Relaxed surfaces of PdMg2F6 (P42/mnm)

Miller indices refer to the conventional cell with roughly a = 4.7 Å, c = 9.5 Å. A slab's termination, or an adsorbate's site, needn't be the most stable one. Unless it was free, the lattice is the bulk crystal's, which may come from another functional.

A (110) slab with CO added as an adsorbate (1 C, 72 F, 24 Mg, 1 O and 12 Pd atoms), relaxed in r2SCAN with the first 68 atoms held:
110
Lattice="9.4496 0 0 0 13.4749 0 0 0 23.8138" pbc="T T F"
F 1.653 3.368 5.989
F 7.797 3.368 5.989
F 1.653 10.105 5.989
F 7.797 10.105 5.989
F 4.725 3.369 6.052
F 4.725 10.106 6.052
Pd 4.725 -0.001 7.242
F 0 1.184 7.236
F 3.012 1.298 7.167
F 6.438 1.298 7.167
Mg 3.162 3.368 7.163
Mg 6.287 3.368 7.163
F 3.011 5.437 7.168
F 6.439 5.437 7.168
F 0 5.552 7.239
Pd 4.725 6.736 7.242
F 0 7.921 7.236
F 3.012 8.036 7.167
F 6.438 8.036 7.167
Mg 3.162 10.106 7.163
Mg 6.287 10.106 7.163
F 3.011 12.175 7.168
F 6.439 12.175 7.168
F 0 12.29 7.239
Pd 0 3.368 7.281
Pd 0 10.105 7.281
Mg 1.56 0 7.409
Mg 7.889 0 7.409
Mg 1.56 6.737 7.409
Mg 7.889 6.737 7.409
F 4.725 3.367 8.506
F 4.725 10.105 8.506
F 1.768 3.367 8.674
F 7.681 3.367 8.674
F 1.768 10.105 8.674
F 7.681 10.105 8.674
F 1.708 0.001 9.315
F 7.741 0.001 9.315
F 1.708 6.739 9.315
F 7.741 6.739 9.315
F 4.725 0.001 9.391
F 4.725 6.739 9.391
Pd 0 0 10.657
Mg 3.169 0 10.657
Mg 6.28 0 10.657
F 3.046 1.964 10.659
F 6.403 1.964 10.659
F 0 2.142 10.658
Mg 1.608 3.369 10.657
Pd 4.725 3.369 10.657
Mg 7.842 3.369 10.657
F 0 4.595 10.655
F 3.047 4.774 10.655
F 6.403 4.774 10.655
Pd 0 6.737 10.657
Mg 3.169 6.737 10.657
Mg 6.28 6.737 10.657
F 3.046 8.701 10.659
F 6.403 8.701 10.659
F 0 8.88 10.658
Mg 1.608 10.106 10.657
Pd 4.725 10.106 10.657
Mg 7.842 10.106 10.657
F 0 11.332 10.655
F 3.047 11.511 10.655
F 6.403 11.511 10.655
F 4.725 0 11.924
F 4.725 6.737 11.924
F 1.71 -0.001 12.004
F 7.74 -0.001 12.004
F 1.701 6.735 11.98
F 7.749 6.735 11.98
F 1.762 3.354 12.64
F 7.69 3.354 12.64
F 1.761 10.132 12.639
F 7.691 10.132 12.639
F 4.726 3.338 12.81
F 4.726 10.149 12.81
Mg 1.563 0.003 13.908
Mg 7.889 0.003 13.908
Mg 1.554 6.74 13.872
Mg 7.898 6.74 13.872
Pd 0.001 3.37 14.038
Pd 0.001 10.113 14.038
Pd 4.726 0.005 14.07
F 0.001 1.187 14.085
Mg 3.161 3.377 14.141
Mg 6.291 3.377 14.141
F 2.981 5.428 14.097
F 6.472 5.428 14.098
F 0.001 5.555 14.071
F 0.001 7.928 14.063
F 2.977 8.059 14.085
F 6.476 8.059 14.085
Mg 3.16 10.106 14.14
Mg 6.292 10.107 14.14
F 0.001 12.296 14.093
F 3.015 1.304 14.16
F 6.437 1.304 14.16
Pd 4.726 6.746 14.159
F 3.016 12.179 14.165
F 6.436 12.179 14.166
F 1.659 3.372 15.331
F 4.726 3.438 15.263
F 7.793 3.372 15.331
F 4.726 10.029 15.263
F 1.66 10.107 15.331
F 7.792 10.107 15.331
C 4.73 6.78 16.203
O 4.74 6.807 17.325

A (110) slab with CO added as an adsorbate (1 C, 72 F, 24 Mg, 1 O and 12 Pd atoms), relaxed in r2SCAN with the first 68 atoms held:
110
Lattice="9.4496 0 0 0 13.4749 0 0 0 23.8138" pbc="T T F"
F 1.653 3.368 5.989
F 7.797 3.368 5.989
F 1.653 10.105 5.989
F 7.797 10.105 5.989
F 4.725 3.369 6.052
F 4.725 10.106 6.052
Pd 4.725 -0.001 7.242
F 0 1.184 7.236
F 3.012 1.298 7.167
F 6.438 1.298 7.167
Mg 3.162 3.368 7.163
Mg 6.287 3.368 7.163
F 3.011 5.437 7.168
F 6.439 5.437 7.168
F 0 5.552 7.239
Pd 4.725 6.736 7.242
F 0 7.921 7.236
F 3.012 8.036 7.167
F 6.438 8.036 7.167
Mg 3.162 10.106 7.163
Mg 6.287 10.106 7.163
F 3.011 12.175 7.168
F 6.439 12.175 7.168
F 0 12.29 7.239
Pd 0 3.368 7.281
Pd 0 10.105 7.281
Mg 1.56 0 7.409
Mg 7.889 0 7.409
Mg 1.56 6.737 7.409
Mg 7.889 6.737 7.409
F 4.725 3.367 8.506
F 4.725 10.105 8.506
F 1.768 3.367 8.674
F 7.681 3.367 8.674
F 1.768 10.105 8.674
F 7.681 10.105 8.674
F 1.708 0.001 9.315
F 7.741 0.001 9.315
F 1.708 6.739 9.315
F 7.741 6.739 9.315
F 4.725 0.001 9.391
F 4.725 6.739 9.391
Pd 0 0 10.657
Mg 3.169 0 10.657
Mg 6.28 0 10.657
F 3.046 1.964 10.659
F 6.403 1.964 10.659
F 0 2.142 10.658
Mg 1.608 3.369 10.657
Pd 4.725 3.369 10.657
Mg 7.842 3.369 10.657
F 0 4.595 10.655
F 3.047 4.774 10.655
F 6.403 4.774 10.655
Pd 0 6.737 10.657
Mg 3.169 6.737 10.657
Mg 6.28 6.737 10.657
F 3.046 8.701 10.659
F 6.403 8.701 10.659
F 0 8.88 10.658
Mg 1.608 10.106 10.657
Pd 4.725 10.106 10.657
Mg 7.842 10.106 10.657
F 0 11.332 10.655
F 3.047 11.511 10.655
F 6.403 11.511 10.655
F 4.725 0 11.924
F 4.725 6.737 11.924
F 1.701 6.729 12.017
F 7.731 6.727 11.985
F 1.709 13.469 12.002
F 7.742 13.469 12.003
F 1.769 3.356 12.639
F 7.683 3.364 12.641
F 1.768 10.139 12.637
F 7.683 10.13 12.64
F 4.734 3.357 12.808
F 4.737 10.141 12.807
Mg 1.561 0.005 13.906
Mg 7.893 0.002 13.908
Mg 7.889 6.736 13.878
Pd 0.003 3.376 14.029
Mg 1.568 6.749 13.964
F 9.426 7.938 13.99
Pd 0.003 10.108 14.024
F 0.003 1.19 14.072
F 6.438 1.297 14.15
Mg 3.168 3.375 14.142
F 3.042 5.43 14.107
F 9.435 5.554 14.066
Pd 4.74 6.736 14.057
F 6.447 8.041 14.138
F 3.059 8.057 14.055
Mg 3.171 10.106 14.135
F 0.006 12.294 14.112
Pd 4.724 13.473 14.073
F 3.013 1.301 14.154
Mg 6.292 3.367 14.153
F 6.448 5.433 14.155
Mg 6.293 10.108 14.154
F 3.004 12.174 14.173
F 6.442 12.179 14.166
F 1.661 3.403 15.325
F 4.727 3.368 15.265
F 7.802 3.36 15.329
F 1.664 10.015 15.322
F 4.726 10.097 15.264
F 7.805 10.093 15.328
C 1.564 6.965 16.365
O 1.58 7.112 17.475

A (110) slab (72 F, 24 Mg and 12 Pd atoms), relaxed in r2SCAN with the first 68 atoms held:
108
Lattice="9.4496 0 0 0 13.4749 0 0 0 23.8138" pbc="T T F"
F 1.653 3.368 5.989
F 7.797 3.368 5.989
F 1.653 10.105 5.989
F 7.797 10.105 5.989
F 4.725 3.369 6.052
F 4.725 10.106 6.052
Pd 4.725 -0.001 7.242
F 0 1.184 7.236
F 3.012 1.298 7.167
F 6.438 1.298 7.167
Mg 3.162 3.368 7.163
Mg 6.287 3.368 7.163
F 3.011 5.437 7.168
F 6.439 5.437 7.168
F 0 5.552 7.239
Pd 4.725 6.736 7.242
F 0 7.921 7.236
F 3.012 8.036 7.167
F 6.438 8.036 7.167
Mg 3.162 10.106 7.163
Mg 6.287 10.106 7.163
F 3.011 12.175 7.168
F 6.439 12.175 7.168
F 0 12.29 7.239
Pd 0 3.368 7.281
Pd 0 10.105 7.281
Mg 1.56 0 7.409
Mg 7.889 0 7.409
Mg 1.56 6.737 7.409
Mg 7.889 6.737 7.409
F 4.725 3.367 8.506
F 4.725 10.105 8.506
F 1.768 3.367 8.674
F 7.681 3.367 8.674
F 1.768 10.105 8.674
F 7.681 10.105 8.674
F 1.708 0.001 9.315
F 7.741 0.001 9.315
F 1.708 6.739 9.315
F 7.741 6.739 9.315
F 4.725 0.001 9.391
F 4.725 6.739 9.391
Pd 0 0 10.657
Mg 3.169 0 10.657
Mg 6.28 0 10.657
F 3.046 1.964 10.659
F 6.403 1.964 10.659
F 0 2.142 10.658
Mg 1.608 3.369 10.657
Pd 4.725 3.369 10.657
Mg 7.842 3.369 10.657
F 0 4.595 10.655
F 3.047 4.774 10.655
F 6.403 4.774 10.655
Pd 0 6.737 10.657
Mg 3.169 6.737 10.657
Mg 6.28 6.737 10.657
F 3.046 8.701 10.659
F 6.403 8.701 10.659
F 0 8.88 10.658
Mg 1.608 10.106 10.657
Pd 4.725 10.106 10.657
Mg 7.842 10.106 10.657
F 0 11.332 10.655
F 3.047 11.511 10.655
F 6.403 11.511 10.655
F 4.725 0 11.924
F 4.725 6.737 11.924
F 1.709 6.736 11.999
F 7.741 6.736 11.999
F 1.708 13.473 12
F 7.741 13.473 12
F 1.771 3.373 12.638
F 7.681 3.373 12.638
F 1.771 10.113 12.638
F 7.681 10.113 12.638
F 4.726 3.365 12.807
F 4.726 10.122 12.807
Mg 1.561 0.005 13.906
Mg 7.89 0.005 13.906
Mg 1.561 6.742 13.904
Mg 7.891 6.742 13.903
Pd 0.001 3.374 14.03
Pd 0.001 10.111 14.03
Pd 4.726 0.004 14.073
F 0.001 1.19 14.074
F 3.013 1.304 14.147
F 6.438 1.304 14.147
F 3.012 5.444 14.148
F 6.441 5.444 14.149
F 0.001 5.558 14.078
Pd 4.726 6.742 14.072
F 0.001 7.927 14.068
F 3.013 8.04 14.141
F 6.439 8.04 14.142
F 0.001 12.295 14.083
Mg 3.163 3.374 14.151
Mg 6.289 3.374 14.151
Mg 3.163 10.111 14.151
Mg 6.289 10.111 14.151
F 3.012 12.18 14.154
F 6.44 12.18 14.154
F 1.652 3.372 15.322
F 4.726 3.376 15.262
F 7.8 3.372 15.322
F 1.652 10.104 15.322
F 4.726 10.106 15.262
F 7.8 10.104 15.322
